Relaxed structures: R-3m RbHoS2(0001) on P63mc CdS(10-10)

2 cells of RbHoS2(0001) on 1 of CdS(10-10), with [11-20] along [1-210]; the film is strained by +3.1% and −3.0% in the plane and +0.0% along its normal. The learned potential PET-MAD placed the film on the substrate, for up to three pairs of terminations. DFT then relaxed up to 6 Å on each side of the interface, with the rest of the substrate held and the rest of the film rigid, and the same atoms of each slab alone.

The interface (12 Cd, 6 Ho, 6 Rb and 24 S atoms), relaxed in r2SCAN+rVV10:
48
Lattice="4.1492 0 0 0 6.7608 0 0 0 60.48" pbc="T T F"
S 2.075 4.019 7.901
Cd 2.078 6.305 8.653
Cd 0 3.365 9.141
S 0.002 0.775 9.29
S 0 4.176 11.607
Cd 0 6.713 11.709
S 2.075 0.842 12.833
Cd 2.075 3.383 12.833
Cd 2.075 0.003 15.229
S 2.075 4.223 15.229
S 0 0.842 16.427
Cd 0 3.383 16.427
Cd 0 0.003 18.822
S 0 4.223 18.822
S 2.075 0.842 20.02
Cd 2.075 3.383 20.02
Cd 2.075 0.003 22.415
S 2.075 4.223 22.415
Cd 0 3.344 23.545
S 0 0.8 23.661
S 4.145 4.128 26.009
Cd 4.144 6.704 26.068
Cd 2.07 2.921 26.665
S 2.069 0.597 27.372
Rb 4.134 0.416 30.236
S 2.057 1.498 32.37
S 4.131 4.875 32.376
Ho 4.132 2.602 33.811
Ho 2.057 5.95 33.814
S 4.131 0.311 35.296
S 2.057 3.678 35.302
Rb 2.056 1.361 37.624
Rb 4.131 4.741 37.624
S 4.13 2.506 39.964
S 2.055 5.886 39.964
Ho 4.131 0.234 41.428
Ho 2.056 3.614 41.428
S 2.056 1.343 42.892
S 4.131 4.724 42.892
Rb 4.131 2.488 45.23
Rb 2.056 5.868 45.23
S 4.128 0.17 47.545
S 2.053 3.573 47.544
Ho 2.051 1.3 49.031
Ho 4.126 4.647 49.044
S 4.13 2.378 50.506
S 2.054 5.754 50.522
Rb 4.129 0.085 52.576

The strained slab of R-3m RbHoS2(0001) alone (6 Ho, 6 Rb and 12 S atoms), relaxed in r2SCAN+rVV10:
24
Lattice="4.1492 0 0 0 6.7608 0 0 0 35.84" pbc="T T F"
Rb 4.127 0.418 6.841
S 2.052 1.496 8.843
S 4.126 4.864 8.849
Ho 4.127 2.607 10.314
Ho 2.052 5.945 10.312
S 4.126 0.31 11.777
S 2.052 3.674 11.783
Rb 2.052 1.367 14.119
Rb 4.126 4.747 14.119
S 4.125 2.512 16.458
S 2.051 5.892 16.458
Ho 4.126 0.24 17.922
Ho 2.052 3.62 17.922
S 2.052 1.349 19.387
S 4.126 4.729 19.387
Rb 4.126 2.493 21.724
Rb 2.052 5.874 21.724
S 4.123 0.176 24.04
S 2.049 3.579 24.038
Ho 2.047 1.306 25.525
Ho 4.122 4.653 25.539
S 4.126 2.384 27.001
S 2.049 5.76 27.016
Rb 4.125 0.09 29.07
